Relaxed structures: F-43m ZnS(110) on Pbam Bi2Al4O9(001)

6 cells of ZnS(110) on 2 of Bi2Al4O9(001), with [1-10] along [100]; the film is strained by +1.3% and +0.6% in the plane and −0.5% along its normal. The learned potential PET-MAD placed the film on the substrate, for up to three pairs of terminations. DFT then relaxed up to 6 Å on each side of the interface, with the rest of the substrate held and the rest of the film rigid, and the same atoms of each slab alone.

The interface (64 Al, 32 Bi, 144 O, 60 S and 60 Zn atoms), relaxed in r2SCAN+rVV10:
360
Lattice="7.6954 0 0 0 16.2032 0 0 0 56" pbc="T T F"
O 4.895 3.66 7.026
O 6.647 7.711 7.026
O 4.895 11.762 7.026
O 6.647 15.813 7.026
Bi 4.872 1.595 7.147
Bi 4.872 9.696 7.147
Bi 6.675 5.645 7.151
Bi 6.675 13.747 7.151
O 6.567 1.714 8.448
O 3.259 2.251 8.415
O 4.977 5.763 8.448
O 0.592 6.307 8.414
O 6.567 9.815 8.448
O 3.259 10.352 8.415
O 4.977 13.864 8.448
O 0.592 14.409 8.414
Al 7.449 0.026 8.589
Al 4.092 4.074 8.588
Al 7.449 8.127 8.589
Al 4.092 12.175 8.588
O 1 0.72 9.72
O 2.845 4.769 9.719
O 1 8.822 9.72
O 2.845 12.871 9.719
Al 2.677 1.298 9.809
Al 1.171 5.353 9.808
Al 2.677 9.399 9.809
Al 1.171 13.455 9.808
Al 6.632 2.748 9.915
Al 4.911 6.797 9.916
Al 6.632 10.85 9.915
Al 4.911 14.899 9.916
O 5.025 3.432 9.984
O 6.516 7.486 9.984
O 5.025 11.534 9.984
O 6.516 15.587 9.984
O 0.109 4.003 10.052
O 3.732 8.045 10.058
O 0.109 12.104 10.052
O 3.732 16.147 10.058
Al 0.004 0.007 11.245
O 2.818 2.42 11.211
Al 3.842 4.057 11.245
O 1.028 6.472 11.212
Al 0.004 8.109 11.245
O 2.818 10.522 11.211
Al 3.842 12.159 11.245
O 1.028 14.574 11.212
O 6.767 1.679 11.325
O 4.777 5.726 11.324
O 6.767 9.78 11.325
O 4.777 13.828 11.324
O 1.102 0.554 12.7
Bi 5.132 1.337 12.7
Bi 1.285 2.713 12.7
O 4.949 3.496 12.7
O 2.746 4.605 12.7
Bi 6.411 5.388 12.7
Bi 2.563 6.764 12.7
O 6.594 7.547 12.7
O 1.102 8.656 12.7
Bi 5.132 9.439 12.7
Bi 1.285 10.815 12.7
O 4.949 11.598 12.7
O 2.746 12.707 12.7
Bi 6.411 13.49 12.7
Bi 2.563 14.866 12.7
O 6.594 15.649 12.7
O 6.722 1.67 14.12
O 2.874 2.381 14.12
O 4.821 5.721 14.12
O 0.974 6.432 14.12
O 6.722 9.771 14.12
O 2.874 10.482 14.12
O 4.821 13.822 14.12
O 0.974 14.533 14.12
Al 0 0 14.177
Al 3.848 4.051 14.177
Al 0 8.102 14.177
Al 3.848 12.152 14.177
O 3.848 0 15.538
O 1.058 0.706 15.538
Al 2.703 1.313 15.538
Al 6.551 2.737 15.538
O 4.905 3.345 15.538
O 0 4.051 15.538
O 2.79 4.757 15.538
Al 1.145 5.364 15.538
Al 4.992 6.788 15.538
O 6.638 7.396 15.538
O 3.848 8.102 15.538
O 1.058 8.807 15.538
Al 2.703 9.415 15.538
Al 6.551 10.839 15.538
O 4.905 11.447 15.538
O 0 12.152 15.538
O 2.79 12.858 15.538
Al 1.145 13.466 15.538
Al 4.992 14.89 15.538
O 6.638 15.497 15.538
Al 0 0 16.899
Al 3.848 4.051 16.899
Al 0 8.102 16.899
Al 3.848 12.152 16.899
O 6.722 1.67 16.955
O 2.874 2.381 16.955
O 4.821 5.721 16.955
O 0.974 6.432 16.955
O 6.722 9.771 16.955
O 2.874 10.482 16.955
O 4.821 13.822 16.955
O 0.974 14.533 16.955
O 1.102 0.554 18.376
Bi 5.132 1.337 18.376
Bi 1.285 2.713 18.376
O 4.949 3.496 18.376
O 2.746 4.605 18.376
Bi 6.411 5.388 18.376
Bi 2.563 6.764 18.376
O 6.594 7.547 18.376
O 1.102 8.656 18.376
Bi 5.132 9.439 18.376
Bi 1.285 10.815 18.376
O 4.949 11.598 18.376
O 2.746 12.707 18.376
Bi 6.411 13.49 18.376
Bi 2.563 14.866 18.376
O 6.594 15.649 18.376
O 6.722 1.67 19.797
O 2.874 2.381 19.797
O 4.821 5.721 19.797
O 0.974 6.432 19.797
O 6.722 9.771 19.797
O 2.874 10.482 19.797
O 4.821 13.822 19.797
O 0.974 14.533 19.797
Al 0 0 19.854
Al 3.848 4.051 19.854
Al 0 8.102 19.854
Al 3.848 12.152 19.854
O 3.848 0 21.215
O 1.058 0.706 21.215
Al 2.703 1.313 21.215
Al 6.551 2.737 21.215
O 4.905 3.345 21.215
O 0 4.051 21.215
O 2.79 4.757 21.215
Al 1.145 5.364 21.215
Al 4.992 6.788 21.215
O 6.638 7.396 21.215
O 3.848 8.102 21.215
O 1.058 8.807 21.215
Al 2.703 9.415 21.215
Al 6.551 10.839 21.215
O 4.905 11.447 21.215
O 0 12.152 21.215
O 2.79 12.858 21.215
Al 1.145 13.466 21.215
Al 4.992 14.89 21.215
O 6.638 15.497 21.215
Al 0 0 22.576
O 6.722 1.67 22.632
O 2.874 2.381 22.632
Al 3.848 4.051 22.576
O 4.821 5.721 22.632
O 0.974 6.432 22.632
Al 0 8.102 22.576
O 6.722 9.771 22.632
O 2.874 10.482 22.632
Al 3.848 12.152 22.576
O 4.821 13.822 22.632
O 0.974 14.533 22.632
Bi 6.411 5.361 24.048
O 1.09 8.652 24.039
Bi 5.124 9.421 24.026
O 4.971 11.586 24.032
O 2.753 12.704 24.013
Bi 6.425 13.493 24.009
O 1.094 0.549 24.068
Bi 5.13 1.325 24.064
Bi 1.306 2.706 24.08
O 4.951 3.487 24.087
O 2.754 4.602 24.064
Bi 2.536 6.745 24.081
O 6.581 7.532 24.07
Bi 1.307 10.797 24.053
Bi 2.534 14.856 24.089
O 6.586 15.647 24.064
O 2.944 10.448 25.405
Al 7.688 -0.001 25.545
O 6.68 1.639 25.535
O 2.892 2.386 25.497
O 4.871 5.674 25.522
O 0.929 6.412 25.476
Al 7.687 8.095 25.516
O 6.678 9.752 25.49
Al 3.868 12.153 25.456
O 4.888 13.79 25.48
O 0.89 14.49 25.453
Al 3.839 4.048 25.562
O 2.699 12.826 26.711
O 3.917 0.021 26.756
O 3.891 8.069 26.833
O 1.143 8.782 26.79
Al 2.782 9.399 26.832
O 1.167 0.619 26.874
Al 2.784 1.328 26.937
O 7.612 4.065 26.868
O 2.676 4.716 26.884
Al 1.041 5.386 26.942
Al 5.061 6.767 26.925
Al 6.497 10.798 26.923
O 4.875 11.452 26.911
Al 1.081 13.473 26.898
Al 5.014 14.878 26.908
Al 6.503 2.716 26.968
O 4.835 3.318 27.037
O 6.701 7.4 26.989
O 6.679 15.458 26.982
O 0.055 12.053 27.058
Al 3.694 12.173 28.082
Al 0.156 8.186 28.195
O 2.755 10.501 28.221
Al 0.118 16.158 28.218
O 6.952 1.656 28.318
Al 3.69 4.084 28.251
O 4.621 5.778 28.312
O 6.901 9.822 28.315
O 4.577 13.849 28.273
O 1.065 14.521 28.34
O 2.743 2.379 28.417
O 1.095 6.492 28.376
Bi 0.918 10.965 29.234
Bi 3.007 6.811 29.404
Bi 2.917 14.654 29.499
Bi 0.849 2.518 29.565
O 2.793 12.587 29.562
O 0.976 8.808 29.713
O 3.081 4.682 29.923
O 0.684 0.353 29.962
Zn 0.377 8.859 31.622
S 5.945 2.985 31.704
Zn 3.893 4.167 31.691
S 5.962 8.083 31.679
S 6.115 13.956 31.655
Zn 0.234 15.517 31.657
S 2.033 2.84 32.102
S 2.449 8.111 32.096
S 2.121 14.112 32.123
Zn 4.285 9.398 32.383
Zn 0.102 3.994 32.493
Zn 4.251 14.865 32.477
S 0.272 10.945 33.472
Zn 6.215 12.505 33.516
Zn 5.977 1.75 33.697
S 4.123 5.514 33.699
Zn 5.95 6.976 33.722
S 4.173 11.2 33.707
Zn 2.089 12.365 33.671
S 0.13 0.338 33.779
S 4.117 0.378 33.924
Zn 2.097 1.504 33.944
S 0.243 5.736 33.882
Zn 2.29 6.884 33.989
Zn 0.231 9.781 35.532
S 6.009 8.387 35.608
Zn 4.12 9.772 35.628
S 2.157 13.746 35.629
S 6.039 13.719 35.587
Zn 0.223 15.1 35.628
S 2.17 3.001 35.717
S 6.029 2.991 35.676
Zn 0.241 4.292 35.721
Zn 4.114 4.291 35.66
S 2.182 8.434 35.702
Zn 4.114 15.049 35.711
S 0.25 0.281 37.538
S 4.098 0.281 37.538
Zn 2.175 1.614 37.538
Zn 6.022 1.614 37.538
S 0.25 5.682 37.538
S 4.098 5.682 37.538
Zn 2.175 7.015 37.538
Zn 6.022 7.015 37.538
S 0.25 11.083 37.538
S 4.098 11.083 37.538
Zn 2.175 12.416 37.538
Zn 6.022 12.416 37.538
S 2.174 2.981 39.427
S 6.021 2.981 39.427
Zn 0.251 4.315 39.428
Zn 4.098 4.315 39.428
S 2.174 8.382 39.427
S 6.021 8.382 39.427
Zn 0.251 9.716 39.428
Zn 4.098 9.716 39.428
S 2.174 13.783 39.427
S 6.021 13.783 39.427
Zn 0.251 15.117 39.428
Zn 4.098 15.117 39.428
S 0.25 0.281 41.316
S 4.098 0.281 41.316
Zn 2.175 1.614 41.317
Zn 6.022 1.614 41.317
S 0.25 5.682 41.316
S 4.098 5.682 41.316
Zn 2.175 7.015 41.317
Zn 6.022 7.015 41.317
S 0.25 11.083 41.316
S 4.098 11.083 41.316
Zn 2.175 12.416 41.317
Zn 6.022 12.416 41.317
S 2.174 2.981 43.205
S 6.021 2.981 43.205
Zn 0.251 4.315 43.206
Zn 4.098 4.315 43.206
S 2.174 8.382 43.205
S 6.021 8.382 43.205
Zn 0.251 9.716 43.206
Zn 4.098 9.716 43.206
S 2.174 13.783 43.205
S 6.021 13.783 43.205
Zn 0.251 15.117 43.206
Zn 4.098 15.117 43.206
S 0.25 0.265 45.112
S 4.098 0.265 45.112
Zn 2.175 1.607 45.068
Zn 6.022 1.607 45.068
S 0.25 5.666 45.112
S 4.098 5.666 45.112
Zn 2.175 7.008 45.068
Zn 6.022 7.008 45.068
S 0.25 11.067 45.112
S 4.098 11.067 45.112
Zn 2.175 12.409 45.068
Zn 6.022 12.409 45.068
S 2.173 2.981 46.969
S 6.021 2.981 46.969
S 2.173 8.382 46.969
S 6.021 8.382 46.969
S 2.173 13.783 46.969
S 6.021 13.783 46.969
Zn 0.251 4.315 47.055
Zn 4.098 4.315 47.055
Zn 0.251 9.716 47.055
Zn 4.098 9.716 47.055
Zn 0.251 15.117 47.055
Zn 4.098 15.117 47.055
Zn 2.169 1.234 48.428
Zn 6.017 1.234 48.428
Zn 2.169 6.635 48.428
Zn 6.017 6.635 48.428
Zn 2.169 12.036 48.428
Zn 6.017 12.036 48.428
S 0.247 0.195 48.976
S 4.094 0.195 48.976
S 0.247 5.596 48.976
S 4.094 5.596 48.976
S 0.247 10.997 48.976
S 4.094 10.997 48.976

The strained slab of F-43m ZnS(110) alone (60 S and 60 Zn atoms), relaxed in r2SCAN+rVV10:
120
Lattice="7.6954 0 0 0 16.2032 0 0 0 30.24" pbc="T T F"
S 2.17 2.892 6.515
S 6.018 2.892 6.515
S 2.169 8.295 6.516
S 6.018 8.294 6.515
S 2.169 13.695 6.518
S 6.017 13.693 6.514
Zn 0.245 3.929 7.065
Zn 4.093 3.929 7.065
Zn 0.245 9.332 7.063
Zn 4.092 9.332 7.064
Zn 0.244 14.732 7.065
Zn 4.092 14.731 7.064
Zn 2.174 1.611 8.437
Zn 6.022 1.611 8.437
Zn 2.175 7.013 8.437
Zn 6.022 7.013 8.437
Zn 2.174 12.413 8.438
Zn 6.021 12.413 8.436
S 0.249 0.276 8.528
S 4.096 0.275 8.527
S 0.249 5.678 8.528
S 4.096 5.677 8.527
S 0.249 11.077 8.527
S 4.095 11.078 8.527
S 2.173 2.96 10.385
S 6.021 2.96 10.384
Zn 0.25 4.3 10.424
Zn 4.099 4.3 10.424
S 2.173 8.361 10.385
S 6.021 8.361 10.384
Zn 0.25 9.701 10.424
Zn 4.098 9.702 10.424
S 2.173 13.762 10.384
S 6.02 13.761 10.384
Zn 0.25 15.102 10.424
Zn 4.098 15.102 10.425
S 0.25 0.278 12.288
S 4.098 0.278 12.288
Zn 2.175 1.612 12.288
Zn 6.022 1.612 12.288
S 0.25 5.679 12.288
S 4.098 5.679 12.288
Zn 2.175 7.013 12.288
Zn 6.022 7.013 12.288
S 0.25 11.08 12.288
S 4.098 11.08 12.288
Zn 2.175 12.414 12.288
Zn 6.022 12.414 12.288
S 2.174 2.979 14.177
S 6.022 2.979 14.177
Zn 0.251 4.312 14.178
Zn 4.098 4.312 14.178
S 2.174 8.38 14.177
S 6.022 8.38 14.177
Zn 0.251 9.713 14.178
Zn 4.098 9.713 14.178
S 2.174 13.781 14.177
S 6.022 13.781 14.177
Zn 0.251 15.114 14.178
Zn 4.098 15.114 14.178
S 0.25 0.278 16.066
S 4.098 0.278 16.066
Zn 2.175 1.612 16.067
Zn 6.022 1.612 16.067
S 0.25 5.679 16.066
S 4.098 5.679 16.066
Zn 2.175 7.013 16.067
Zn 6.022 7.013 16.067
S 0.25 11.08 16.066
S 4.098 11.08 16.066
Zn 2.175 12.414 16.067
Zn 6.022 12.414 16.067
S 2.174 2.979 17.955
S 6.022 2.979 17.955
Zn 0.251 4.312 17.956
Zn 4.098 4.312 17.956
S 2.174 8.38 17.955
S 6.022 8.38 17.955
Zn 0.251 9.713 17.956
Zn 4.098 9.713 17.956
S 2.174 13.781 17.955
S 6.022 13.781 17.955
Zn 0.251 15.114 17.956
Zn 4.098 15.114 17.956
Zn 2.175 1.605 19.818
Zn 6.023 1.605 19.818
Zn 2.175 7.006 19.818
Zn 6.023 7.006 19.818
Zn 2.175 12.407 19.818
Zn 6.023 12.407 19.818
S 0.25 0.263 19.862
S 4.098 0.263 19.862
S 0.25 5.664 19.862
S 4.098 5.664 19.862
S 0.25 11.065 19.862
S 4.098 11.065 19.862
S 2.173 2.978 21.719
S 6.021 2.978 21.719
S 2.173 8.379 21.719
S 6.021 8.379 21.719
S 2.173 13.78 21.719
S 6.021 13.78 21.719
Zn 0.251 4.313 21.805
Zn 4.098 4.313 21.805
Zn 0.251 9.714 21.805
Zn 4.098 9.714 21.805
Zn 0.251 15.115 21.805
Zn 4.098 15.115 21.805
Zn 2.169 1.231 23.178
Zn 6.017 1.231 23.178
Zn 2.169 6.633 23.178
Zn 6.017 6.633 23.178
Zn 2.169 12.034 23.178
Zn 6.017 12.034 23.178
S 0.247 0.193 23.726
S 4.094 0.193 23.726
S 0.247 5.594 23.726
S 4.094 5.594 23.726
S 0.247 10.995 23.726
S 4.094 10.995 23.726
